Relaxed structures from a DFT study of the intrinsic stacking fault on (111) in a random diamond-cubic Si0.333Ge0.667 alloy

They can include metastable forms and reference structures, such as a clean host or a free molecule. Learned potentials proposed many of the starting structures, and made any amorphous part.

The alloy (Ge96Si48), relaxed in r2SCAN:
144
Lattice="11.861 -6.848 0 0 13.6959 0 1.9768 1.1413 19.4055" pbc="T T T"
Si 7.913 -2.288 0.365
Ge 11.865 -2.29 0.387
Ge 1.929 1.138 0.417
Ge 5.934 1.181 0.361
Ge 9.871 1.183 0.378
Si 3.994 4.555 0.416
Si 7.891 4.576 0.411
Ge 11.806 4.585 0.358
Ge 2.009 7.992 0.403
Si 5.97 7.969 0.424
Ge 9.868 7.952 0.358
Ge 3.979 11.396 0.391
Ge 7.941 -2.283 2.769
Ge 11.849 -2.315 2.837
Ge 9.882 1.114 2.822
Si 1.939 1.168 2.818
Ge 5.924 1.161 2.8
Si 3.967 4.573 2.782
Si 7.921 4.596 2.793
Ge 11.813 4.588 2.807
Ge 2.025 8.003 2.845
Si 5.917 7.994 2.794
Ge 9.906 7.958 2.81
Ge 3.957 11.374 2.835
Si 11.862 -4.596 3.615
Si 9.886 -1.155 3.613
Ge 5.949 -1.14 3.613
Ge 3.912 2.31 3.583
Ge 7.909 2.332 3.637
Ge 11.869 2.287 3.635
Ge 2.01 5.684 3.638
Ge 5.932 5.715 3.608
Si 9.847 5.699 3.617
Ge 7.892 9.105 3.612
Ge 1.962 12.589 3.604
Si 4.004 9.103 3.655
Ge 11.83 -4.586 6.032
Ge 9.855 -1.145 6.036
Ge 3.952 2.3 6.047
Si 5.924 5.742 6.047
Ge 9.889 5.72 6.049
Si 4.002 9.078 6.047
Ge 5.967 -1.16 6.07
Si 7.898 2.314 6.054
Ge 11.862 2.307 6.092
Si 1.989 5.709 6.06
Ge 7.898 9.11 6.091
Ge 1.961 12.53 6.064
Ge 11.885 -2.271 6.848
Ge 3.966 11.352 6.847
Si 7.917 -2.304 6.857
Ge 1.971 1.14 6.892
Ge 5.962 1.164 6.868
Ge 9.836 1.169 6.894
Ge 3.961 4.609 6.868
Ge 7.868 4.572 6.86
Si 11.854 4.577 6.862
Ge 2.015 7.973 6.877
Si 5.921 7.959 6.876
Si 9.883 7.986 6.889
Ge 7.907 -2.291 9.27
Ge 11.863 -2.301 9.315
Ge 5.94 1.185 9.338
Si 9.841 1.163 9.319
Ge 3.979 4.572 9.34
Ge 7.881 4.558 9.329
Ge 11.861 4.568 9.277
Si 5.934 7.937 9.269
Si 1.978 7.974 9.303
Si 9.915 8.002 9.279
Ge 3.951 11.387 9.307
Ge 1.973 1.188 9.356
Si 11.824 -4.567 10.136
Ge 5.927 -1.138 10.118
Ge 9.878 -1.111 10.103
Ge 11.85 2.249 10.084
Si 3.962 2.302 10.131
Si 5.932 5.725 10.106
Ge 9.883 5.737 10.097
Ge 3.966 9.069 10.105
Ge 7.91 9.087 10.07
Si 7.927 2.289 10.157
Ge 1.976 5.731 10.154
Ge 1.979 12.563 10.154
Si 11.829 -4.552 12.507
Ge 9.915 -1.161 12.549
Ge 3.946 2.264 12.531
Si 7.935 2.296 12.527
Ge 11.828 2.256 12.541
Ge 5.919 5.709 12.506
Ge 9.905 5.668 12.54
Ge 7.948 9.144 12.524
Ge 5.903 -1.115 12.563
Si 1.943 5.726 12.556
Ge 3.953 9.121 12.555
Si 1.994 12.581 12.555
Si 9.916 -3.44 13.327
Ge 7.922 0.03 13.343
Si 11.875 -0.016 13.337
Ge 1.934 3.445 13.313
Si 9.859 3.394 13.331
Ge 7.917 6.841 13.338
Ge 11.885 6.876 13.329
Ge 1.953 10.308 13.328
Si 3.918 -0.002 13.353
Ge 5.96 3.408 13.357
Ge 3.917 6.819 13.383
Ge 5.95 10.274 13.381
Ge 9.887 -3.406 15.741
Si 3.952 0.013 15.717
Ge 11.842 -0.022 15.741
Ge 9.855 3.378 15.744
Ge 7.912 -0.013 15.79
Si 5.902 3.445 15.77
Ge 1.98 3.466 15.773
Si 3.969 6.817 15.783
Ge 7.899 6.841 15.772
Ge 11.863 6.859 15.78
Ge 1.991 10.27 15.768
Si 5.966 10.284 15.781
Ge 5.892 1.166 16.54
Si 3.981 4.585 16.55
Ge 3.999 11.446 16.53
Si 7.904 -2.301 16.555
Si 11.853 -2.279 16.554
Ge 2.017 1.145 16.582
Si 9.886 1.116 16.554
Ge 7.87 4.547 16.615
Ge 11.839 4.551 16.599
Ge 2.004 7.955 16.555
Ge 5.91 8.008 16.568
Ge 9.871 7.998 16.627
Ge 7.952 -2.328 18.968
Ge 11.837 -2.282 18.952
Si 1.967 1.145 18.978
Ge 9.886 1.118 18.951
Ge 5.911 1.15 18.992
Ge 4.003 4.581 18.966
Si 7.919 4.607 19.028
Si 11.798 4.599 19.002
Ge 1.984 8.004 18.996
Ge 5.987 7.969 19.02
Si 9.857 7.96 19.037
Ge 3.947 11.429 18.975

The alloy (Ge96Si48), relaxed in r2SCAN:
144
Lattice="11.861 -6.848 0 0 13.6959 0 -1.9768 1.1413 19.407" pbc="T T T"
Si 7.908 -2.284 0.365
Ge 1.929 1.138 0.415
Ge 5.935 1.181 0.363
Ge 9.867 1.185 0.382
Ge 0.004 4.56 0.383
Si 3.993 4.556 0.418
Si 7.885 4.572 0.405
Ge 11.808 4.583 0.363
Ge 2.011 7.992 0.396
Si 5.961 7.966 0.423
Ge 9.868 7.952 0.358
Ge 3.978 11.395 0.387
Ge 7.936 -2.277 2.769
Ge 9.881 1.115 2.827
Si 1.943 1.169 2.815
Ge 5.927 1.162 2.804
Ge -0.007 4.536 2.832
Si 3.969 4.577 2.787
Si 7.915 4.589 2.786
Ge 2.031 8.004 2.835
Si 5.906 7.993 2.793
Ge 9.907 7.959 2.811
Ge -0.044 11.43 2.815
Ge 3.957 11.374 2.829
Si 9.889 -1.158 3.605
Ge 1.967 -1.105 3.604
Ge 5.941 -1.137 3.62
Si 0.007 2.257 3.609
Ge 3.915 2.313 3.579
Ge 2.013 5.691 3.641
Ge 5.937 5.717 3.619
Si 9.84 5.692 3.597
Ge 0.016 9.124 3.634
Ge 7.882 9.106 3.585
Ge 7.907 2.332 3.656
Si 3.999 9.107 3.666
Ge 9.877 -1.133 6.023
Ge 0.003 2.281 6.026
Ge 3.956 2.315 6.039
Ge 9.837 5.675 6.019
Ge 7.853 9.099 6.048
Ge 5.906 -1.152 6.079
Si 7.894 2.332 6.083
Si 2.007 5.747 6.066
Si 5.948 5.73 6.068
Ge 0.043 9.095 6.09
Si 3.974 9.096 6.068
Ge 2.009 12.531 6.065
Si 7.868 4.569 6.847
Si 3.958 11.351 6.841
Ge 7.907 -2.303 6.875
Ge 1.994 1.144 6.889
Ge 5.941 1.17 6.896
Ge 9.852 1.167 6.892
Ge 0.04 4.598 6.858
Ge 3.966 4.615 6.862
Si 2.03 7.97 6.873
Si 5.907 7.963 6.883
Ge 9.865 7.981 6.868
Ge -0.008 11.406 6.863
Ge 9.88 -5.665 9.339
Ge 7.91 -2.307 9.331
Si 9.87 1.128 9.312
Si 5.897 1.165 9.321
Ge 0.028 4.569 9.332
Ge 3.938 4.56 9.33
Ge 7.904 4.565 9.27
Si 1.995 7.94 9.267
Si 5.956 7.997 9.278
Ge -0.011 11.402 9.316
Ge 3.948 11.395 9.26
Ge 1.987 1.183 9.352
Ge 1.974 -1.14 10.124
Ge 5.919 -1.114 10.098
Si 0.004 2.3 10.128
Ge 7.893 2.254 10.102
Si 1.983 5.725 10.099
Ge 5.934 5.737 10.105
Ge 0.013 9.072 10.088
Ge 3.96 9.087 10.082
Si 7.871 9.12 10.134
Ge 9.887 -1.118 10.152
Si 3.979 2.289 10.152
Ge 9.877 5.719 10.158
Ge 5.96 -1.162 12.546
Ge -0.01 2.264 12.528
Si 3.985 2.296 12.524
Ge 1.968 5.708 12.5
Ge 5.956 5.667 12.546
Ge 0.001 9.121 12.543
Ge 3.998 9.143 12.532
Si 7.877 9.139 12.507
Ge 1.952 -1.117 12.567
Si 9.853 -1.123 12.554
Ge 7.874 2.26 12.553
Si 9.898 5.735 12.558
Si 5.968 -3.44 13.328
Ge 9.842 -3.404 13.314
Ge 3.971 0.03 13.344
Si 7.923 -0.018 13.334
Si 5.907 3.396 13.338
Ge 9.866 3.461 13.327
Ge 3.967 6.839 13.339
Ge 7.933 6.876 13.339
Ge 2.009 3.407 13.352
Ge -0.034 6.82 13.379
Ge 1.998 10.272 13.381
Si -0.034 13.695 13.352
Ge 5.936 -3.406 15.743
Si 0 0.014 15.716
Ge 7.889 -0.023 15.74
Ge 5.901 3.379 15.749
Ge 9.887 -3.382 15.776
Ge 3.96 -0.012 15.791
Si 1.948 3.444 15.766
Ge 9.901 3.422 15.767
Si 0.015 6.818 15.779
Ge 3.947 6.839 15.773
Ge 7.909 6.859 15.788
Si 2.013 10.283 15.781
Ge 1.938 1.167 16.54
Si 0.028 4.585 16.548
Ge 0.044 11.447 16.53
Ge 9.924 -5.704 16.585
Si 7.898 -2.278 16.558
Si 5.932 1.117 16.554
Ge 9.91 1.108 16.554
Ge 3.912 4.546 16.615
Ge 7.886 4.551 16.602
Ge 1.955 8.007 16.564
Ge 5.915 7.999 16.631
Si 3.95 11.394 16.554
Ge 7.88 -2.28 18.957
Ge 5.93 1.119 18.951
Ge 1.956 1.15 18.992
Ge 9.888 1.159 18.996
Ge 0.049 4.582 18.965
Si 3.959 4.605 19.027
Si 7.843 4.599 19.006
Ge 2.029 7.966 19.014
Si 5.899 7.96 19.042
Si 9.873 7.991 18.982
Ge -0.009 11.429 18.973
Ge 3.996 11.367 18.968

The alloy (Ge96Si48), relaxed in r2SCAN:
144
Lattice="11.861 -6.848 0 0 13.6959 0 0 -2.2827 19.4068" pbc="T T T"
Ge 3.978 -2.3 0.381
Si 7.914 -2.286 0.362
Ge 1.931 1.139 0.418
Ge 5.936 1.184 0.367
Ge 9.866 1.181 0.378
Ge 0.005 4.559 0.387
Si 3.994 4.553 0.413
Si 7.885 4.57 0.403
Ge 11.806 4.583 0.355
Ge 2.009 7.986 0.404
Si 5.966 7.961 0.426
Ge 9.869 7.951 0.363
Ge 9.906 -5.738 2.818
Ge 3.956 -2.317 2.821
Ge 7.944 -2.276 2.765
Ge 11.854 -2.313 2.837
Ge 9.879 1.113 2.822
Si 1.944 1.171 2.82
Ge 5.928 1.168 2.81
Si 3.971 4.571 2.779
Si 7.913 4.587 2.784
Ge 11.812 4.587 2.803
Ge 2.027 7.996 2.847
Si 5.913 7.987 2.797
Ge 7.885 -4.583 3.594
Si 9.891 -1.156 3.617
Ge 1.962 -1.107 3.598
Ge 5.947 -1.138 3.602
Si 0.007 2.256 3.615
Ge 3.914 2.316 3.592
Ge 2.02 5.675 3.649
Ge 5.934 5.705 3.625
Si 9.835 5.687 3.597
Ge 0.007 9.132 3.622
Si 4.002 9.112 3.643
Ge 7.914 2.335 3.661
Ge 11.858 -4.564 6.031
Ge 9.883 -1.103 6.042
Ge 9.821 5.671 6.019
Si 3.992 9.09 6.031
Ge 7.856 -4.585 6.061
Ge 1.977 -1.151 6.057
Ge 5.938 -1.13 6.053
Ge 3.962 2.342 6.059
Si 7.929 2.329 6.094
Ge 11.846 2.259 6.075
Si 2.036 5.681 6.077
Si 5.926 5.694 6.079
Si 5.9 7.947 6.835
Ge 2.018 7.961 6.836
Ge 9.867 -5.727 6.857
Ge 3.968 -2.333 6.863
Ge 7.906 -2.283 6.909
Ge 1.99 1.149 6.892
Ge 5.961 1.175 6.865
Si 9.856 1.171 6.851
Ge 0.039 4.593 6.881
Si 3.976 4.601 6.886
Si 7.867 4.563 6.889
Ge 11.833 4.566 6.883
Ge 9.882 -5.73 9.32
Ge 3.962 -2.253 9.335
Si 7.877 -2.265 9.327
Si 11.859 -2.292 9.304
Ge 5.913 1.135 9.332
Ge 9.881 1.14 9.271
Si 3.965 4.525 9.275
Si 7.929 4.582 9.282
Ge 11.849 4.614 9.349
Ge 1.982 7.973 9.299
Ge 5.919 7.978 9.257
Ge 2.001 1.144 9.355
Ge 7.894 -4.542 10.099
Ge 9.876 -1.173 10.094
Si 1.983 -1.13 10.129
Si 5.952 -1.14 10.145
Si 3.959 2.305 10.099
Ge 7.909 2.316 10.102
Ge 1.99 5.654 10.1
Ge 5.933 5.67 10.084
Si 9.842 5.703 10.14
Ge 0.002 9.14 10.144
Ge 3.951 9.131 10.132
Ge 11.857 -4.539 10.15
Ge 7.935 -4.587 12.548
Ge 1.97 -1.163 12.529
Ge 9.853 -1.164 12.548
Si 5.958 -1.13 12.518
Ge 7.932 2.246 12.544
Ge 3.945 2.288 12.5
Ge 5.973 5.724 12.535
Si 9.851 5.72 12.511
Si 0.018 9.159 12.549
Si 11.826 -4.543 12.553
Ge 1.977 5.702 12.552
Ge 3.927 9.156 12.573
Ge 11.819 -6.826 13.31
Ge 5.946 -3.392 13.345
Si 9.897 -3.439 13.336
Si 7.882 -0.028 13.329
Ge 11.84 0.041 13.328
Ge 5.944 3.42 13.339
Ge 9.911 3.453 13.333
Si 7.942 6.835 13.333
Ge 3.985 -0.014 13.35
Ge 1.941 3.398 13.377
Ge 3.973 6.851 13.388
Si 1.941 10.271 13.357
Ge 9.864 -3.445 15.741
Ge 7.877 -0.045 15.742
Ge 7.912 6.867 15.747
Si 1.976 10.285 15.72
Ge 5.936 -3.436 15.792
Ge 0.004 0.043 15.771
Si 3.925 0.022 15.764
Si 1.991 3.394 15.779
Ge 5.923 3.418 15.773
Ge 9.889 3.435 15.783
Ge 0.015 6.847 15.767
Si 3.989 6.86 15.786
Ge 3.916 -2.257 16.54
Si 2.004 1.16 16.547
Ge 2.021 8.02 16.534
Si 9.877 -5.704 16.557
Si 7.907 -2.307 16.553
Ge 5.891 1.121 16.61
Ge 9.861 1.125 16.599
Ge 0.026 4.53 16.553
Ge 3.932 4.582 16.567
Ge 7.895 4.573 16.63
Si 5.928 7.969 16.559
Ge 0.04 11.417 16.585
Ge 7.906 -2.306 18.949
Ge 9.862 -5.709 18.956
Ge 3.935 -2.272 18.992
Ge 2.026 1.156 18.964
Si 5.938 1.179 19.022
Si 9.818 1.171 19.002
Ge 4.008 4.54 19.018
Si 7.88 4.532 19.041
Ge 0.004 4.579 18.995
Si 11.851 4.568 18.982
Ge 5.976 7.94 18.973
Ge 1.968 7.999 18.977

The alloy (Ge96Si48), relaxed in r2SCAN:
144
Lattice="11.861 -6.848 0 0 13.6959 0 -1.9768 1.1413 19.4064" pbc="T T T"
Si 7.913 -2.286 0.371
Ge 1.928 1.139 0.41
Ge 5.936 1.178 0.372
Ge 9.867 1.181 0.379
Ge 0.007 4.562 0.391
Si 3.993 4.557 0.421
Si 7.884 4.573 0.414
Ge 11.803 4.586 0.37
Ge 2.008 7.992 0.413
Si 5.965 7.967 0.423
Ge 9.87 7.95 0.369
Ge 3.979 11.396 0.394
Ge 7.939 -2.281 2.777
Ge 9.879 1.112 2.822
Si 1.939 1.172 2.808
Ge 5.928 1.159 2.815
Ge -0.004 4.541 2.84
Si 3.97 4.579 2.789
Si 7.91 4.591 2.795
Si 5.91 7.993 2.791
Ge 9.906 7.957 2.823
Ge -0.054 11.436 2.822
Ge 3.957 11.376 2.837
Ge 2.025 8.004 2.856
Si 9.893 -1.158 3.611
Ge 1.963 -1.102 3.595
Ge 5.946 -1.143 3.623
Si 0.007 2.261 3.608
Ge 3.911 2.313 3.571
Ge 5.934 5.721 3.624
Si 9.83 5.693 3.616
Ge 0.002 9.13 3.631
Ge 7.885 9.103 3.594
Ge 7.914 2.33 3.65
Ge 2.018 5.687 3.651
Si 4.004 9.107 3.656
Ge 1.975 -1.141 6.034
Ge 9.895 -1.141 6.013
Ge 0.004 2.289 6.005
Ge 3.967 2.306 6.012
Ge 9.806 5.685 6.028
Si 3.995 9.088 6.031
Ge 7.863 9.091 6.045
Ge 5.946 -1.181 6.065
Si 7.929 2.311 6.057
Si 2.038 5.734 6.059
Si 5.922 5.747 6.056
Ge -0.029 9.142 6.069
Si 9.852 3.42 6.85
Ge 5.959 3.462 6.82
Ge 2.022 10.242 6.818
Si 5.908 10.232 6.836
Ge -0.036 13.686 6.838
Ge 9.86 -3.439 6.852
Ge 3.961 0.015 6.857
Ge 7.923 0.037 6.869
Ge 1.988 3.464 6.859
Ge 0.046 6.825 6.869
Si 7.857 6.833 6.879
Si 3.973 6.851 6.853
Ge 9.882 -3.452 9.323
Ge -0.021 0.04 9.295
Ge 3.967 0.048 9.32
Si 7.937 -0.001 9.286
Ge 1.97 3.438 9.329
Ge 5.895 3.416 9.283
Ge 9.871 3.425 9.27
Si 0.031 6.816 9.296
Si 3.922 6.83 9.253
Si 7.882 6.874 9.274
Ge 5.967 10.238 9.252
Ge 1.996 10.265 9.277
Ge 1.969 -1.13 10.11
Ge 5.979 -1.141 10.083
Ge 9.9 -1.119 10.121
Si 0.003 2.294 10.111
Si 3.942 2.309 10.143
Ge 7.887 2.25 10.1
Si 1.982 5.731 10.072
Ge 5.911 5.734 10.072
Ge 9.839 5.736 10.124
Ge 0.007 9.091 10.083
Ge 3.973 9.089 10.089
Si 7.909 9.096 10.108
Ge 5.977 -1.17 12.549
Si 9.856 -1.123 12.547
Ge -0.009 2.261 12.53
Si 3.978 2.298 12.529
Ge 1.97 5.708 12.496
Ge 5.944 5.668 12.537
Si 9.89 5.741 12.548
Ge 4 9.143 12.549
Si 7.885 9.137 12.502
Ge 1.944 -1.114 12.569
Ge 7.871 2.256 12.564
Ge -0.007 9.131 12.551
Si 5.976 -3.444 13.336
Ge 9.844 -3.403 13.32
Ge 3.975 0.026 13.338
Si 7.93 -0.02 13.346
Si 5.901 3.397 13.34
Ge 9.857 3.47 13.336
Ge 7.925 6.874 13.338
Ge 2.005 3.408 13.363
Ge -0.034 6.823 13.375
Ge 3.963 6.838 13.353
Ge 1.994 10.276 13.39
Si -0.042 13.693 13.358
Si -0.003 0.011 15.721
Ge 7.893 -0.025 15.749
Ge 5.941 -3.408 15.75
Ge 9.889 -3.382 15.781
Ge 3.963 -0.015 15.786
Si 1.947 3.445 15.775
Ge 5.9 3.379 15.752
Ge 9.899 3.426 15.775
Si 0.016 6.819 15.777
Ge 3.945 6.837 15.786
Ge 7.907 6.857 15.788
Si 2.012 10.285 15.789
Ge 1.941 1.163 16.54
Ge 0.045 11.447 16.542
Ge 9.923 -5.705 16.586
Si 7.903 -2.281 16.567
Si 5.934 1.114 16.555
Ge 9.915 1.108 16.556
Ge 3.913 4.542 16.624
Si 0.029 4.587 16.552
Ge 7.884 4.55 16.608
Ge 1.954 8.007 16.571
Ge 5.918 7.996 16.637
Si 3.954 11.393 16.557
Ge 7.886 -2.284 18.966
Ge 1.959 1.148 18.993
Ge 5.931 1.115 18.951
Ge 9.892 1.158 18.998
Ge 0.05 4.584 18.968
Si 3.961 4.602 19.036
Si 7.842 4.598 19.011
Ge 2.029 7.968 19.021
Si 5.903 7.958 19.047
Si 9.872 7.99 18.982
Ge -0.009 11.428 18.987
Ge 4 11.367 18.972

The alloy (Ge96Si48), relaxed in r2SCAN:
144
Lattice="11.861 -6.848 0 0 13.6959 0 0 -2.2827 19.4062" pbc="T T T"
Ge 3.978 -2.302 0.394
Si 7.914 -2.287 0.375
Ge 1.931 1.138 0.407
Ge 5.937 1.179 0.37
Ge 9.868 1.182 0.377
Ge 0.009 4.56 0.396
Si 3.993 4.555 0.423
Si 7.885 4.571 0.414
Ge 11.803 4.585 0.368
Ge 2.008 7.992 0.413
Si 5.965 7.966 0.423
Ge 9.869 7.951 0.369
Ge 9.903 -5.74 2.824
Ge 3.956 -2.322 2.835
Ge 7.942 -2.284 2.78
Ge 11.858 -2.312 2.848
Ge 9.88 1.112 2.82
Si 1.944 1.168 2.806
Ge 5.931 1.159 2.813
Si 3.969 4.574 2.792
Si 7.913 4.587 2.796
Ge 11.81 4.586 2.817
Si 5.91 7.991 2.791
Ge 2.026 8.003 2.857
Ge 7.88 -4.594 3.602
Si 9.893 -1.154 3.611
Ge 1.963 -1.103 3.595
Ge 5.945 -1.143 3.614
Si 0.01 2.252 3.608
Ge 3.914 2.308 3.577
Ge 5.934 5.718 3.619
Si 9.835 5.69 3.61
Ge 0.003 9.132 3.63
Ge 7.916 2.328 3.655
Ge 2.018 5.688 3.655
Si 4.004 9.109 3.658
Ge 1.972 -1.143 6.035
Ge 9.892 -1.132 6.012
Ge 0.008 2.277 6.004
Ge 3.97 2.299 6.02
Si 5.924 5.745 6.048
Ge 9.816 5.68 6.019
Si 3.995 9.095 6.034
Ge 7.856 -4.604 6.056
Ge 5.941 -1.181 6.052
Si 7.929 2.31 6.064
Ge 11.831 2.298 6.067
Si 2.038 5.739 6.063
Ge 9.867 -3.436 6.821
Ge 1.988 3.464 6.844
Ge 5.962 3.465 6.825
Si 3.981 6.857 6.846
Ge 2.018 10.244 6.823
Ge 11.827 -6.868 6.861
Si 5.901 -3.451 6.852
Ge 3.961 0.003 6.864
Ge 7.908 0.032 6.873
Si 9.854 3.421 6.856
Ge 0.043 6.834 6.873
Si 7.866 6.822 6.863
Si 3.964 6.863 9.241
Ge 11.845 -6.887 9.332
Ge 5.934 -3.395 9.276
Ge 9.894 -3.424 9.276
Ge 3.959 -0.001 9.333
Si 7.883 -0.014 9.295
Ge 2 3.417 9.304
Ge 5.899 3.415 9.291
Ge 9.865 3.448 9.279
Si 7.924 6.821 9.25
Si 0.003 6.853 9.299
Ge 1.987 10.293 9.284
Ge 7.915 -4.609 10.073
Si 1.981 -1.149 10.107
Si 5.957 -1.126 10.122
Ge 9.875 -1.112 10.085
Ge 7.893 2.245 10.094
Ge 0.006 2.279 10.146
Si 3.95 2.278 10.097
Ge 1.997 5.744 10.086
Ge 5.931 5.741 10.072
Si 9.839 5.713 10.117
Ge 0 9.122 10.115
Ge 3.959 9.111 10.096
Ge 7.944 -4.598 12.541
Ge 1.966 -1.168 12.528
Si 5.962 -1.133 12.517
Ge 3.942 2.276 12.51
Ge 5.97 5.736 12.54
Si 9.85 5.722 12.509
Si 0.015 9.162 12.543
Si 11.83 -4.55 12.562
Ge 9.851 -1.16 12.555
Ge 7.924 2.233 12.552
Ge 1.979 5.722 12.556
Ge 3.926 9.153 12.56
Ge 11.819 -6.831 13.325
Ge 5.951 -3.4 13.335
Si 9.9 -3.441 13.334
Si 7.878 -0.035 13.349
Ge 11.837 0.048 13.341
Ge 5.939 3.422 13.338
Ge 9.907 3.451 13.329
Si 7.945 6.832 13.347
Ge 3.985 -0.026 13.361
Ge 1.942 3.406 13.373
Ge 3.974 6.858 13.405
Si 1.94 10.266 13.355
Ge 9.865 -3.446 15.741
Si 1.976 10.283 15.72
Ge 5.938 -3.439 15.785
Ge 0.004 0.041 15.783
Si 3.924 0.018 15.772
Ge 7.875 -0.048 15.758
Si 1.992 3.4 15.776
Ge 5.922 3.421 15.775
Ge 9.886 3.435 15.781
Ge 0.013 6.851 15.779
Si 3.989 6.865 15.801
Ge 7.915 6.867 15.758
Ge 3.917 -2.261 16.541
Si 2.006 1.166 16.547
Ge 2.019 8.026 16.544
Si 9.879 -5.7 16.566
Si 7.907 -2.311 16.558
Ge 5.888 1.124 16.618
Ge 9.859 1.129 16.606
Ge 0.026 4.533 16.556
Ge 3.93 4.586 16.572
Ge 7.895 4.573 16.635
Si 5.93 7.974 16.564
Ge 0.039 11.415 16.586
Ge 9.863 -5.705 18.965
Ge 3.937 -2.276 18.993
Ge 7.907 -2.309 18.954
Ge 2.027 1.161 18.965
Si 5.937 1.181 19.032
Si 9.818 1.176 19.009
Ge 4.005 4.544 19.023
Si 7.88 4.533 19.046
Ge 0.006 4.581 18.999
Si 11.848 4.567 18.982
Ge 5.976 7.946 18.977
Ge 1.966 8.006 18.986

The alloy (Ge96Si48), relaxed in r2SCAN:
144
Lattice="11.861 -6.848 0 0 13.6959 0 1.9768 1.1413 19.4069" pbc="T T T"
Si 7.913 -2.287 0.373
Ge 11.868 -2.286 0.394
Ge 1.931 1.138 0.41
Ge 5.936 1.179 0.369
Ge 9.868 1.182 0.378
Si 3.995 4.557 0.419
Si 7.886 4.573 0.411
Ge 11.803 4.586 0.366
Ge 9.87 7.95 0.368
Ge 2.009 7.992 0.413
Si 5.965 7.966 0.425
Ge 3.98 11.396 0.397
Ge 7.943 -2.282 2.779
Ge 11.858 -2.307 2.846
Ge 9.881 1.115 2.821
Si 1.946 1.17 2.809
Ge 5.928 1.161 2.811
Si 3.972 4.578 2.785
Si 7.914 4.591 2.793
Ge 11.809 4.589 2.817
Si 5.912 7.991 2.793
Ge 9.907 7.956 2.824
Ge 3.96 11.376 2.841
Ge 2.027 8.004 2.856
Si 11.873 -4.591 3.603
Si 9.891 -1.152 3.613
Ge 5.95 -1.14 3.622
Ge 3.915 2.315 3.578
Ge 7.912 2.33 3.644
Ge 11.866 2.285 3.629
Ge 5.934 5.716 3.618
Si 9.834 5.691 3.619
Ge 7.884 9.102 3.599
Ge 1.963 12.592 3.595
Ge 2.021 5.686 3.652
Si 4.004 9.106 3.659
Ge 11.872 -4.564 5.996
Ge 9.891 -1.133 6.014
Ge 3.97 2.31 6.023
Si 7.924 2.31 6.047
Si 5.92 5.74 6.047
Ge 9.81 5.681 6.033
Si 3.992 9.089 6.035
Ge 1.97 12.551 6.034
Ge 5.949 -1.175 6.062
Ge 11.834 2.295 6.065
Si 2.043 5.733 6.061
Ge 7.859 9.09 6.052
Ge 9.87 -3.439 6.825
Ge 3.957 0.012 6.844
Si 9.845 3.408 6.841
Ge 5.969 3.463 6.84
Ge 2.019 10.243 6.83
Si 5.902 10.24 6.835
Ge 7.918 0.047 6.887
Ge 11.911 -0.021 6.859
Ge 1.986 3.464 6.863
Si 3.98 6.848 6.855
Si 7.851 6.823 6.868
Ge 11.828 6.839 6.852
Ge 5.938 10.273 9.25
Ge 9.917 -3.436 9.283
Ge 3.961 0.048 9.3
Si 7.925 0.048 9.316
Si 11.88 -0.014 9.279
Ge 1.976 3.409 9.333
Ge 5.933 3.43 9.318
Ge 9.832 3.392 9.257
Si 3.981 6.824 9.255
Si 7.853 6.821 9.259
Ge 11.834 6.879 9.316
Ge 1.987 10.262 9.295
Si 11.862 -4.555 10.141
Ge 5.965 -1.115 10.092
Ge 9.899 -1.112 10.081
Ge 11.842 2.247 10.079
Si 3.96 2.301 10.11
Si 7.892 2.268 10.134
Ge 1.994 5.741 10.119
Si 5.917 5.724 10.066
Ge 9.823 5.7 10.081
Ge 3.976 9.083 10.097
Ge 7.916 9.09 10.072
Ge 1.98 12.569 10.143
Si 11.841 -4.548 12.524
Ge 9.925 -1.161 12.548
Ge 3.946 2.263 12.53
Si 7.93 2.29 12.524
Ge 11.823 2.256 12.549
Si 1.952 5.731 12.546
Ge 5.914 5.706 12.491
Ge 9.888 5.659 12.542
Ge 7.949 9.144 12.538
Ge 5.907 -1.114 12.558
Ge 3.953 9.126 12.561
Si 1.994 12.586 12.561
Si 9.922 -3.438 13.335
Ge 7.927 0.027 13.348
Si 11.884 -0.017 13.341
Si 9.852 3.389 13.339
Ge 1.942 3.452 13.327
Ge 7.909 6.839 13.347
Ge 11.878 6.872 13.33
Ge 1.951 10.312 13.335
Si 3.921 -0.001 13.358
Ge 5.96 3.407 13.361
Ge 3.92 6.822 13.384
Ge 5.951 10.279 13.39
Ge 9.889 -3.404 15.75
Si 3.954 0.012 15.721
Ge 11.845 -0.024 15.746
Ge 7.914 -0.015 15.794
Si 5.9 3.445 15.774
Ge 9.852 3.374 15.751
Ge 1.983 3.47 15.785
Si 3.969 6.818 15.785
Ge 7.895 6.839 15.781
Ge 11.858 6.855 15.782
Ge 1.99 10.27 15.775
Si 5.965 10.288 15.79
Ge 5.893 1.164 16.543
Ge 3.995 11.447 16.541
Si 7.904 -2.302 16.563
Si 11.853 -2.28 16.566
Ge 2.013 1.143 16.582
Si 9.885 1.112 16.558
Ge 7.865 4.543 16.621
Ge 11.834 4.549 16.605
Si 3.982 4.587 16.557
Ge 2.004 7.954 16.56
Ge 5.905 8.009 16.572
Ge 9.868 7.997 16.632
Ge 7.952 -2.329 18.976
Ge 11.838 -2.283 18.966
Si 1.964 1.143 18.979
Ge 5.913 1.148 18.994
Ge 9.884 1.115 18.954
Ge 4.003 4.583 18.971
Si 7.915 4.603 19.033
Si 11.794 4.598 19.007
Ge 1.983 8.006 19
Ge 5.981 7.969 19.022
Si 9.855 7.958 19.044
Ge 3.944 11.428 18.986
